Relaxed point defects in BaCaSrIn6O12 (P-6)

Each is one defect in a periodic cell, named by the atoms that it adds and removes. Nearby atoms may have rearranged, and its site needn't be the most stable one. Unless it was free, the lattice is the bulk crystal's, which may come from another functional.

In in place of one O atom (Ba3Ca3In19O35Sr3, charge +1), loosely relaxed in r2SCAN:
63
Lattice="0 0 9.8428 9.9605 0 0 4.9802 8.626 0" pbc="T T T"
In 8.254 3.111 0.004
O 3.2 3.379 0.043
O 6.35 4.18 0.013
O 7.012 7.1 0.064
In 1.833 0.271 1.627
O 7.958 1.604 1.643
Sr 5 2.847 1.64
In 11.564 3.126 1.638
O 8.656 4.587 1.638
O 11.661 5.211 1.64
In 6.695 5.628 1.637
O 4.525 6.121 1.64
In 11.447 8.597 1.647
O 9.646 7.424 1.658
O 3.199 3.38 3.232
O 7.021 7.103 3.213
O 5.484 1.086 3.329
O 10.351 2.715 3.331
In 8.248 3.113 3.273
O 6.346 4.184 3.264
In 3.212 5.553 3.28
Ca 10.068 5.735 3.295
O 12.225 7.502 3.305
In 8.719 8.517 3.444
Ba 14.484 8.585 3.502
O 2.475 0.913 4.935
O 7.942 1.692 4.922
Sr 5.015 2.91 4.925
In 1.781 3.006 4.927
O 8.638 4.622 4.897
O 11.701 5.187 4.939
In 6.731 5.66 4.91
O 4.589 6.073 4.9
In 6.531 0.01 4.982
O 9.665 7.441 4.994
Ba 0.209 0.097 6.573
O 5.401 1.073 6.563
O 10.374 2.737 6.556
In 8.253 3.098 6.562
O 3.258 3.442 6.558
O 6.371 4.162 6.563
In 13.194 5.634 6.561
Ca 9.998 5.668 6.565
O 7.119 6.962 6.56
O 12.597 7.712 6.567
In 8.537 8.573 6.562
In 6.529 0.014 8.144
O 9.656 7.453 8.143
O 2.463 0.921 8.162
O 7.958 1.687 8.198
Sr 5.014 2.917 8.195
In 1.774 3.006 8.193
O 8.642 4.622 8.228
O 11.696 5.184 8.184
In 6.734 5.663 8.216
O 4.587 6.067 8.225
Ba 14.469 8.572 9.638
In 8.72 8.56 9.682
O 5.516 1.095 9.795
O 10.354 2.69 9.793
In 3.207 5.547 9.842
Ca 10.06 5.759 9.835
O 12.209 7.492 9.824

In in place of one O atom (Ba3Ca3In19O35Sr3, charge +3), loosely relaxed in r2SCAN:
63
Lattice="0 0 9.8428 9.9605 0 0 4.9802 8.626 0" pbc="T T T"
O 3.24 3.432 0.011
O 6.404 4.153 0.031
O 7.095 6.936 0.002
O 10.317 2.716 0.123
In 6.448 0.004 1.64
O 2.308 0.773 1.639
O 7.908 1.684 1.638
In 2.028 2.819 1.638
Sr 5.103 2.877 1.639
In 9.571 4.125 1.631
O 11.511 5.079 1.638
In 6.676 5.682 1.637
O 4.524 6.127 1.638
O 9.553 7.507 1.641
O 10.316 2.724 3.151
O 6.405 4.154 3.242
O 5.38 1.091 3.306
O 3.24 3.434 3.265
In 13.167 5.601 3.303
O 7.091 6.937 3.272
O 12.282 7.56 3.289
Ba 4.964 8.572 3.283
In 8.453 8.606 3.301
In 8.074 2.884 3.5
Ca 10.148 6.104 3.496
O 2.285 0.927 4.873
Sr 4.938 2.936 4.943
In 11.649 3.036 4.917
O 8.678 4.541 4.885
O 11.661 5.202 4.93
In 6.763 5.641 4.931
O 4.585 6.084 4.909
In 6.446 0.026 4.968
O 8.054 1.496 5.004
O 9.523 7.574 4.992
In 3.424 0.046 6.56
O 5.341 1.129 6.56
O 10.355 2.658 6.558
In 8.296 3.088 6.56
O 3.178 3.439 6.559
O 6.408 4.112 6.558
In 13.147 5.624 6.561
Ca 9.93 5.78 6.561
O 7.102 6.957 6.558
O 12.37 7.612 6.561
Ba 14.911 8.602 6.567
O 8.052 1.496 8.114
O 9.521 7.576 8.129
In 6.445 0.027 8.152
O 2.286 0.927 8.247
Sr 4.937 2.936 8.175
In 11.647 3.034 8.201
O 8.677 4.54 8.236
O 11.66 5.2 8.19
In 6.764 5.641 8.186
O 4.584 6.082 8.213
In 8.071 2.881 9.62
Ca 10.153 6.113 9.626
O 5.381 1.091 9.816
In 13.166 5.598 9.818
O 12.278 7.559 9.833
Ba 4.963 8.567 9.824
In 8.452 8.608 9.821

In in place of one O atom (Ba3Ca3In19O35Sr3, charge +5), loosely relaxed in r2SCAN:
63
Lattice="0 0 9.8428 9.9605 0 0 4.9802 8.626 0" pbc="T T T"
Ba 9.997 0.076 0
In 8.267 3.085 0.033
O 6.425 4.173 0.02
In 8.544 8.24 0.049
Ca 10.079 5.774 0.112
In 13.226 5.906 0.062
O 7.046 6.862 0.063
O 12.387 7.845 0.06
O 2.419 1.101 1.436
O 8.027 1.627 1.606
O 8.797 4.516 1.632
O 11.828 5.113 1.558
Sr 4.96 2.989 1.711
In 6.778 5.599 1.688
O 4.584 6.05 1.702
O 9.683 7.504 1.669
In 6.535 0.05 1.771
In 11.522 3.056 1.873
O 5.37 1.144 3.224
O 7.093 7.036 3.24
In 3.507 0.026 3.263
In 8.249 3.073 3.264
O 6.379 4.149 3.279
Ca 10.037 5.823 3.329
O 12.316 7.485 3.331
Ba 14.814 8.532 3.286
O 10.292 2.495 3.369
O 3.154 3.427 3.359
In 3.248 5.567 3.378
O 7.905 1.604 4.82
In 6.489 0.016 4.932
O 2.485 0.966 4.935
Sr 4.967 2.914 4.939
In 11.624 2.913 4.947
O 8.735 4.562 4.855
In 6.811 5.646 4.859
O 9.604 7.566 4.853
O 4.601 5.983 4.996
O 11.695 5.027 5.22
In 8.218 2.977 6.41
Ca 9.749 5.988 6.443
O 10.254 2.418 6.469
O 6.487 4.219 6.485
O 7.36 6.845 6.527
O 12.513 7.688 6.532
Ba 5.11 8.443 6.495
In 3.534 0.03 6.562
O 5.391 1.084 6.556
In 13.182 5.67 6.668
O 3.079 3.294 7.359
In 10.9 3.724 7.861
Sr 5.411 2.969 8.087
In 11.514 8.597 8.127
O 2.16 0.423 8.188
O 7.835 1.748 8.231
O 8.89 4.498 8.203
In 6.812 5.676 8.193
O 4.633 6.147 8.25
O 9.677 7.506 8.243
O 11.756 5.524 8.361
In 2.749 2.112 9.136
O 4.687 1.425 9.702
O 10.718 2.764 9.734

In in place of one O atom (Ba3Ca3In19O35Sr3, charge -1, atomic moments summing to 1.4 μB), loosely relaxed in r2SCAN:
63
Lattice="0 0 9.8428 9.9605 0 0 4.9802 8.626 0" pbc="T T T"
O 6.302 4.075 0.021
In 2.195 0.932 1.618
O 8.062 1.55 1.646
Sr 4.879 2.833 1.638
O 8.626 4.52 1.644
O 11.663 5.328 1.645
In 6.704 5.617 1.638
O 4.562 6.157 1.64
In 11.472 8.573 1.642
In 11.352 3.31 1.656
O 9.728 7.319 1.655
O 5.496 1.035 3.319
In 8.162 3.047 3.291
O 6.296 4.084 3.258
Ca 9.957 5.648 3.328
In 13.177 5.627 3.308
O 7.101 6.861 3.319
O 12.425 7.61 3.299
O 3.25 3.523 3.37
In 8.64 8.404 3.406
Ba 14.779 8.605 3.394
O 10.249 2.967 3.458
O 8.002 1.614 4.94
Sr 4.982 2.826 4.924
In 1.783 3.042 4.94
In 6.682 5.591 4.943
O 4.582 6.159 4.939
In 11.521 8.603 4.95
O 2.398 0.914 4.99
O 8.571 4.58 4.964
O 11.659 5.259 4.961
O 9.654 7.423 4.977
Ba 0.14 0.077 6.545
O 5.39 1.023 6.563
O 10.378 2.744 6.56
In 8.256 3.06 6.563
O 3.253 3.476 6.562
O 6.306 4.079 6.562
Ca 9.951 5.67 6.563
In 13.163 5.652 6.565
O 7.097 6.936 6.561
O 12.551 7.703 6.563
In 8.497 8.555 6.559
O 2.379 0.916 8.106
O 9.657 7.423 8.147
O 8.026 1.602 8.184
Sr 4.979 2.823 8.201
In 1.777 3.038 8.186
O 8.576 4.573 8.157
O 11.657 5.255 8.164
In 6.685 5.583 8.175
O 4.582 6.154 8.19
In 11.525 8.604 8.175
O 10.256 2.983 9.683
In 8.645 8.406 9.709
Ba 14.774 8.578 9.736
O 5.522 1.036 9.805
In 8.166 3.036 9.836
O 3.25 3.516 9.755
Ca 9.952 5.644 9.803
In 13.171 5.616 9.821
O 7.113 6.84 9.796
O 12.419 7.598 9.829

In in place of one O atom (Ba3Ca3In19O35Sr3, charge -3), loosely relaxed in r2SCAN:
63
Lattice="0 0 9.8428 9.9605 0 0 4.9802 8.626 0" pbc="T T T"
In 8.157 3.001 0.005
O 6.293 4.036 0.02
In 2.156 0.891 1.613
O 8.15 1.519 1.64
Sr 4.823 2.817 1.645
In 6.699 5.604 1.643
O 4.57 6.146 1.639
O 9.766 7.312 1.636
In 11.492 8.58 1.642
In 11.412 3.277 1.655
O 8.593 4.504 1.653
O 11.672 5.323 1.652
O 5.631 1.084 3.316
In 8.15 3.002 3.282
O 6.289 4.048 3.265
Ca 9.905 5.647 3.312
In 13.164 5.642 3.316
O 7.151 6.782 3.34
O 12.465 7.623 3.295
In 8.608 8.475 3.397
Ba 14.872 8.569 3.41
O 10.241 3.063 3.45
O 3.296 3.571 3.454
Sr 4.992 2.806 4.924
In 1.772 3.042 4.939
In 11.53 8.598 4.936
O 8.046 1.599 4.967
O 8.558 4.576 4.981
O 11.632 5.282 4.968
In 6.667 5.569 4.951
O 4.577 6.172 4.962
O 9.639 7.452 4.962
O 2.255 0.917 5.081
Ba 0.094 0.104 6.552
O 5.378 1.013 6.56
O 10.369 2.817 6.566
In 8.258 3.068 6.564
O 3.255 3.477 6.563
O 6.288 4.058 6.56
In 13.149 5.64 6.568
Ca 9.936 5.683 6.559
O 7.086 6.919 6.563
O 12.513 7.687 6.564
In 8.457 8.562 6.557
O 2.279 0.92 8.044
O 8.558 4.571 8.132
O 9.647 7.439 8.142
O 8.048 1.596 8.17
Sr 4.99 2.799 8.2
In 1.771 3.035 8.194
O 11.635 5.278 8.155
In 6.664 5.556 8.165
O 4.579 6.163 8.181
In 11.523 8.596 8.184
O 10.245 3.125 9.689
O 3.298 3.559 9.677
In 8.614 8.435 9.713
Ba 14.844 8.539 9.686
O 5.602 1.065 9.81
Ca 9.902 5.63 9.808
In 13.154 5.627 9.821
O 7.199 6.735 9.776
O 12.447 7.609 9.83

In in place of one O atom (Ba3Ca3In19O35Sr3, charge +2, atomic moments summing to 0.7 μB), loosely relaxed in r2SCAN:
63
Lattice="0 0 9.8428 9.9605 0 0 4.9802 8.626 0" pbc="T T T"
In 8.268 3.117 0.011
O 3.199 3.385 0.049
O 6.357 4.191 0.012
In 3.208 5.555 0
O 7.02 7.127 0.079
In 1.928 0.21 1.637
O 7.934 1.608 1.641
Sr 5.007 2.863 1.64
In 11.589 3.136 1.64
O 8.672 4.593 1.639
O 11.647 5.234 1.64
In 6.703 5.617 1.64
O 4.532 6.138 1.64
O 9.541 7.508 1.643
In 11.407 8.619 1.643
O 3.199 3.385 3.23
O 7.025 7.126 3.2
O 5.443 1.088 3.33
O 10.367 2.632 3.299
In 8.265 3.117 3.268
O 6.355 4.191 3.266
In 3.21 5.557 3.279
Ca 10.057 5.749 3.294
O 12.201 7.511 3.292
Ba 14.475 8.596 3.449
In 8.706 8.519 3.515
O 7.953 1.681 4.91
Sr 5.01 2.918 4.929
In 1.771 3.006 4.92
O 8.648 4.609 4.885
O 11.698 5.185 4.926
In 6.735 5.656 4.91
O 4.591 6.101 4.896
In 6.536 0.016 4.989
O 2.478 0.914 4.952
O 9.681 7.423 5.007
Ba 0.231 0.075 6.576
O 5.402 1.074 6.562
O 10.373 2.727 6.56
In 8.251 3.083 6.561
O 3.247 3.447 6.561
O 6.378 4.166 6.562
Ca 10 5.645 6.562
In 13.192 5.637 6.562
O 7.138 6.951 6.561
O 12.611 7.715 6.564
In 8.548 8.567 6.562
In 6.535 0.018 8.137
O 9.679 7.426 8.12
O 2.476 0.916 8.168
O 7.956 1.681 8.213
Sr 5.009 2.921 8.194
In 1.77 3.005 8.202
O 8.65 4.609 8.239
O 11.697 5.184 8.197
In 6.736 5.657 8.213
O 4.591 6.1 8.23
In 8.703 8.528 9.61
Ba 14.468 8.592 9.679
O 5.447 1.089 9.794
O 10.37 2.622 9.824
Ca 10.056 5.757 9.831
O 12.194 7.508 9.832

In in place of one O atom (Ba3Ca3In19O35Sr3, charge +4, atomic moments summing to 0.8 μB), loosely relaxed in r2SCAN:
63
Lattice="0 0 9.8428 9.9605 0 0 4.9802 8.626 0" pbc="T T T"
O 3.246 3.447 0.016
O 7.086 6.938 0.006
O 10.306 2.713 0.127
O 6.438 4.177 0.065
O 2.307 0.756 1.639
O 7.907 1.753 1.638
In 2.076 2.793 1.638
Sr 5.125 2.875 1.639
In 9.616 4.025 1.633
O 11.434 5.059 1.638
In 6.594 5.727 1.638
O 4.474 6.141 1.638
O 9.538 7.465 1.639
In 11.415 8.621 1.64
O 10.304 2.72 3.148
O 6.438 4.177 3.211
O 5.386 1.085 3.295
O 3.246 3.447 3.26
In 13.166 5.608 3.325
O 7.08 6.941 3.27
O 12.275 7.56 3.284
Ba 4.954 8.577 3.288
In 8.451 8.6 3.306
In 8.051 2.87 3.529
Ca 10.148 6.106 3.501
O 2.282 0.937 4.867
Sr 4.946 2.944 4.944
In 11.661 3.038 4.925
O 8.686 4.54 4.855
O 11.664 5.199 4.927
In 6.774 5.652 4.934
O 4.597 6.071 4.91
In 6.441 0.022 4.975
O 8.056 1.483 5.016
O 9.517 7.578 4.99
In 3.425 0.057 6.561
O 5.341 1.135 6.561
O 10.358 2.669 6.557
In 8.307 3.087 6.559
O 3.189 3.44 6.56
O 6.434 4.114 6.56
In 13.155 5.624 6.561
Ca 9.938 5.789 6.559
O 7.113 6.962 6.559
O 12.364 7.602 6.561
Ba 14.916 8.6 6.575
In 6.441 0.023 8.148
O 8.054 1.483 8.101
O 9.516 7.579 8.13
Sr 4.946 2.944 8.176
In 11.658 3.037 8.192
O 11.662 5.199 8.191
In 6.775 5.652 8.184
O 4.597 6.071 8.213
O 2.286 0.938 8.255
O 8.687 4.538 8.265
In 8.049 2.867 9.588
Ca 10.147 6.11 9.618
O 5.387 1.086 9.827
In 13.162 5.608 9.794
O 12.271 7.56 9.838
Ba 4.955 8.571 9.807
In 8.451 8.602 9.817

In in place of one O atom (Ba3Ca3In19O35Sr3, charge -2, atomic moments summing to 0.6 μB), loosely relaxed in r2SCAN:
63
Lattice="0 0 9.8428 9.9605 0 0 4.9802 8.626 0" pbc="T T T"
O 6.295 4.047 0.019
In 2.251 0.955 1.625
O 8.139 1.524 1.641
Sr 4.868 2.816 1.64
In 11.331 3.287 1.647
O 8.603 4.5 1.648
O 11.666 5.315 1.648
In 6.702 5.59 1.642
O 4.569 6.149 1.638
O 9.758 7.308 1.633
In 11.491 8.566 1.642
O 5.61 1.07 3.319
In 8.151 3.007 3.291
O 6.29 4.051 3.261
Ca 9.917 5.65 3.315
In 13.163 5.625 3.305
O 7.111 6.806 3.323
O 12.469 7.616 3.297
O 3.257 3.53 3.389
In 8.614 8.447 3.428
Ba 14.856 8.576 3.398
O 10.239 3.033 3.454
Sr 4.973 2.814 4.92
In 1.77 3.042 4.941
In 6.668 5.577 4.948
O 4.574 6.151 4.942
In 11.534 8.601 4.938
O 8.057 1.593 4.96
O 8.554 4.576 4.969
O 11.644 5.272 4.957
O 9.646 7.44 4.973
O 2.275 0.92 5.082
Ba 0.115 0.12 6.561
O 5.384 1.021 6.562
O 10.363 2.827 6.564
In 8.249 3.068 6.564
O 3.253 3.484 6.562
O 6.289 4.061 6.561
Ca 9.941 5.669 6.559
In 13.153 5.652 6.563
O 7.086 6.923 6.563
O 12.53 7.696 6.56
In 8.469 8.56 6.561
O 2.289 0.924 8.046
O 8.551 4.577 8.145
O 9.652 7.435 8.142
O 8.07 1.586 8.172
Sr 4.971 2.81 8.203
In 1.771 3.039 8.188
O 11.648 5.272 8.16
In 6.667 5.574 8.174
O 4.576 6.155 8.188
In 11.535 8.599 8.181
O 10.241 3.097 9.676
O 3.262 3.529 9.736
In 8.627 8.433 9.693
Ba 14.846 8.548 9.733
O 5.606 1.064 9.804
In 8.155 3.003 9.837
Ca 9.917 5.635 9.803
In 13.157 5.617 9.822
O 7.13 6.794 9.8
O 12.459 7.608 9.828

In in place of one Ba atom (Ba2Ca3In19O36Sr3, charge +1), loosely relaxed in r2SCAN:
63
Lattice="0 0 9.8428 9.9605 0 0 4.9802 8.626 0" pbc="T T T"
O 5.393 1.037 0.001
O 10.301 2.348 0
In 8.184 3.256 0
O 3.141 3.417 0
O 6.286 4.16 0
In 3.252 5.617 0
Ca 9.958 5.812 0
O 6.906 7.042 0
O 12.691 7.779 0.001
In 8.36 8.603 0.001
O 8.026 1.587 1.544
O 8.644 4.581 1.614
O 11.622 5.217 1.591
In 6.678 5.666 1.631
O 9.577 7.483 1.615
O 2.51 0.979 1.697
Sr 4.926 2.884 1.65
In 11.692 3.003 1.653
O 4.537 5.962 1.692
In 11.398 8.619 1.669
O 12.443 7.661 3.248
Ba 5.064 8.558 3.151
O 5.4 1.081 3.282
O 10.351 2.65 3.255
In 8.271 3.056 3.301
O 3.185 3.452 3.306
O 6.391 4.09 3.263
In 13.114 5.62 3.301
Ca 9.934 5.772 3.281
O 7.156 6.909 3.284
In 8.502 8.592 3.304
In 6.529 0 4.921
O 2.35 0.882 4.922
O 8.003 1.618 4.921
Sr 4.981 2.888 4.921
In 11.67 3.006 4.921
O 8.671 4.56 4.922
O 11.615 5.225 4.921
In 6.736 5.597 4.922
O 4.586 6.113 4.922
O 9.62 7.511 4.921
In 8.272 3.055 6.543
O 3.185 3.452 6.537
In 13.113 5.619 6.542
In 8.502 8.592 6.539
O 5.4 1.081 6.562
O 10.351 2.647 6.586
O 6.391 4.09 6.581
Ca 9.933 5.773 6.562
O 7.158 6.908 6.559
O 12.441 7.659 6.595
Ba 5.063 8.554 6.696
O 2.512 0.98 8.146
Sr 4.925 2.884 8.193
In 11.691 3.003 8.19
O 8.645 4.581 8.229
In 6.678 5.666 8.212
O 4.536 5.965 8.151
O 9.577 7.484 8.228
In 11.398 8.619 8.175
O 8.024 1.587 8.298
O 11.622 5.216 8.25
In 9.166 0.605 9.841

In in place of one Ba atom (Ba2Ca3In19O36Sr3, charge -1), relaxed in r2SCAN:
63
Lattice="0 0 9.8428 9.9605 0 0 4.9802 8.626 0" pbc="T T T"
In 9.402 0.403 0.003
O 5.332 1.071 0.001
O 10.314 2.689 0
In 8.216 3.155 0
O 3.158 3.485 0.001
In 13.153 5.671 0
Ca 9.865 5.836 0
O 7.372 6.768 0
O 12.395 7.679 0
In 8.378 8.623 0.001
In 6.434 0.011 1.65
O 7.981 1.61 1.579
Sr 4.902 2.898 1.642
In 11.661 3.042 1.631
O 11.602 5.24 1.642
In 6.696 5.619 1.636
O 2.55 1.022 1.692
O 8.635 4.55 1.67
O 4.552 5.917 1.678
O 9.586 7.503 1.678
Ba 5.047 8.579 3.152
O 5.402 1.095 3.301
O 10.356 2.637 3.274
In 8.256 3.038 3.284
O 3.171 3.461 3.31
O 6.364 4.091 3.285
In 13.109 5.626 3.289
Ca 9.918 5.763 3.278
O 7.128 6.918 3.284
O 12.457 7.673 3.266
In 8.505 8.594 3.293
In 6.521 0.01 4.921
O 2.39 0.895 4.922
O 8.01 1.614 4.922
Sr 4.956 2.898 4.922
In 11.668 3.007 4.922
O 8.652 4.556 4.922
O 11.604 5.23 4.921
In 6.719 5.597 4.922
O 4.567 6.089 4.922
O 9.614 7.504 4.922
O 5.403 1.095 6.542
O 3.171 3.461 6.533
O 10.356 2.637 6.569
In 8.256 3.038 6.559
O 6.364 4.091 6.558
In 13.109 5.626 6.553
Ca 9.92 5.763 6.565
O 7.126 6.92 6.559
O 12.456 7.671 6.577
In 8.505 8.594 6.551
Ba 5.04 8.58 6.685
In 6.433 0.01 8.193
O 2.56 1.028 8.154
Sr 4.899 2.895 8.201
In 11.661 3.043 8.213
O 8.635 4.55 8.173
O 11.602 5.239 8.201
In 6.695 5.618 8.207
O 4.551 5.919 8.165
O 9.586 7.502 8.165
O 7.986 1.604 8.263
O 6.318 4.104 9.842

In in place of one Sr atom (Ba3Ca3In19O36Sr2, charge +1), loosely relaxed in r2SCAN:
63
Lattice="0 0 9.8428 9.9605 0 0 4.9802 8.626 0" pbc="T T T"
In 8.262 3.037 0.026
In 13.154 5.631 0.027
Ca 9.96 5.747 0.016
Ba 4.98 8.623 0.016
In 8.461 8.575 0.027
O 5.303 1.186 0.158
O 3.359 3.435 0.158
O 6.28 3.994 0.154
In 6.484 0.007 1.64
O 2.283 0.844 1.641
O 8.087 1.551 1.641
In 4.977 2.868 1.639
In 1.749 3.002 1.64
O 8.649 4.552 1.639
O 11.651 5.21 1.64
In 6.707 5.604 1.64
O 4.569 6.219 1.641
O 9.58 7.484 1.641
O 5.303 1.186 3.124
O 3.355 3.434 3.127
O 6.277 3.991 3.118
O 10.393 2.685 3.29
In 8.261 3.038 3.253
In 13.153 5.631 3.253
Ca 9.958 5.747 3.264
O 7.091 6.902 3.289
O 12.399 7.656 3.292
Ba 4.982 8.623 3.278
In 8.461 8.575 3.254
O 2.401 0.919 4.909
O 7.952 1.622 4.91
Sr 4.98 2.873 4.911
In 1.733 2.999 4.927
O 8.601 4.558 4.894
O 11.67 5.167 4.895
In 6.716 5.624 4.929
O 4.576 6.065 4.909
O 9.606 7.521 4.895
In 11.471 8.622 4.928
Ba 4.98 8.624 6.549
O 5.383 1.064 6.562
O 10.344 2.665 6.56
In 8.236 3.053 6.562
O 3.209 3.423 6.562
O 6.344 4.127 6.562
In 13.155 5.602 6.562
Ca 9.96 5.75 6.562
O 7.096 6.956 6.563
O 12.438 7.622 6.56
In 8.485 8.59 6.56
O 2.405 0.921 8.213
O 7.958 1.617 8.213
Sr 4.979 2.872 8.213
In 11.69 3 8.193
O 8.604 4.558 8.228
O 11.672 5.166 8.229
In 6.715 5.62 8.194
O 4.575 6.072 8.215
O 9.606 7.523 8.229
In 11.473 8.621 8.193
O 10.394 2.683 9.832
O 7.09 6.904 9.832
O 12.398 7.655 9.831

In in place of one Sr atom (Ba3Ca3In19O36Sr2, charge -1), loosely relaxed in r2SCAN:
63
Lattice="0 0 9.8428 9.9605 0 0 4.9802 8.626 0" pbc="T T T"
O 10.376 2.685 0
In 8.257 3.036 0.02
O 3.274 3.437 0.05
O 6.33 4.071 0.045
In 13.158 5.627 0.019
Ca 9.961 5.747 0.008
In 8.465 8.578 0.02
O 5.342 1.108 0.051
In 6.487 0.024 1.64
O 2.25 0.825 1.639
O 8.116 1.53 1.642
In 4.979 2.871 1.64
In 1.762 2.989 1.643
O 8.64 4.56 1.64
O 11.647 5.197 1.642
In 6.689 5.601 1.637
O 4.57 6.257 1.636
O 9.592 7.484 1.64
O 5.343 1.11 3.229
O 3.265 3.441 3.239
O 6.325 4.066 3.227
O 10.378 2.682 3.286
In 8.258 3.035 3.261
In 13.158 5.626 3.26
Ca 9.956 5.748 3.273
O 7.101 6.917 3.279
O 12.4 7.636 3.284
In 8.463 8.579 3.259
Ba 14.934 8.621 3.263
O 2.368 0.898 4.919
O 7.99 1.6 4.922
Sr 4.982 2.874 4.905
In 11.694 3.015 4.924
O 8.642 4.556 4.917
O 11.647 5.201 4.921
In 6.727 5.613 4.92
O 4.573 6.121 4.918
O 9.585 7.485 4.915
In 11.457 8.614 4.923
O 5.361 1.064 6.565
O 10.366 2.654 6.564
In 8.256 3.049 6.563
O 3.222 3.442 6.558
O 6.356 4.108 6.562
In 13.149 5.621 6.561
Ca 9.96 5.747 6.561
O 7.081 6.943 6.559
O 12.434 7.646 6.562
In 8.474 8.576 6.562
Ba 14.937 8.623 6.577
O 2.373 0.899 8.205
O 7.992 1.601 8.207
Sr 4.981 2.874 8.218
In 11.694 3.014 8.203
O 8.645 4.558 8.205
O 11.652 5.2 8.206
In 6.728 5.613 8.198
O 4.575 6.116 8.201
O 9.588 7.485 8.204
In 11.459 8.615 8.201
O 7.102 6.917 9.837
O 12.402 7.64 9.84
Ba 4.98 8.623 9.841

In in place of one Ca atom (Ba3Ca2In19O36Sr3, charge +1), loosely relaxed in r2SCAN:
63
Lattice="0 0 9.8428 9.9605 0 0 4.9802 8.626 0" pbc="T T T"
O 10.366 2.618 -0.001
O 3.214 3.445 -0.001
Ba 4.981 8.625 0.011
O 8.702 4.629 1.537
O 11.564 5.217 1.539
O 9.622 7.403 1.538
Sr 4.981 2.874 1.636
In 11.691 3.008 1.625
In 6.726 5.622 1.624
In 11.469 8.616 1.624
O 2.395 0.893 1.651
O 7.986 1.625 1.651
O 4.56 6.099 1.652
O 5.346 1.029 3.264
O 10.365 2.683 3.269
In 8.267 3.042 3.289
O 3.2 3.478 3.264
O 6.398 4.111 3.264
In 13.152 5.634 3.287
Ca 9.96 5.75 3.285
O 7.108 6.93 3.269
O 12.413 7.631 3.27
Ba 4.982 8.622 3.273
In 8.464 8.571 3.288
O 2.365 0.913 4.92
O 7.984 1.59 4.921
Sr 4.981 2.876 4.92
In 11.685 3.031 4.92
O 8.665 4.552 4.921
O 11.648 5.225 4.919
In 6.747 5.615 4.921
O 4.591 6.114 4.919
O 9.573 7.472 4.921
In 11.453 8.6 4.921
O 5.346 1.03 6.577
O 10.365 2.684 6.571
In 8.267 3.043 6.554
O 3.2 3.479 6.577
O 6.397 4.112 6.577
In 13.155 5.635 6.552
Ca 9.963 5.749 6.555
O 7.105 6.932 6.57
O 12.413 7.63 6.572
Ba 4.982 8.625 6.557
In 8.464 8.571 6.554
O 2.391 0.892 8.19
O 7.988 1.623 8.19
Sr 4.982 2.875 8.205
In 11.691 3.009 8.216
In 6.726 5.622 8.216
O 4.56 6.101 8.19
In 11.468 8.616 8.216
O 8.702 4.628 8.302
O 11.564 5.217 8.302
O 9.62 7.403 8.301
O 5.367 1.058 9.842
In 8.258 3.041 9.841
O 6.362 4.116 9.842
In 13.16 5.626 9.842
In 9.963 5.751 9.841
O 7.048 6.964 9.841
O 12.47 7.663 9.842
In 8.467 8.579 9.842
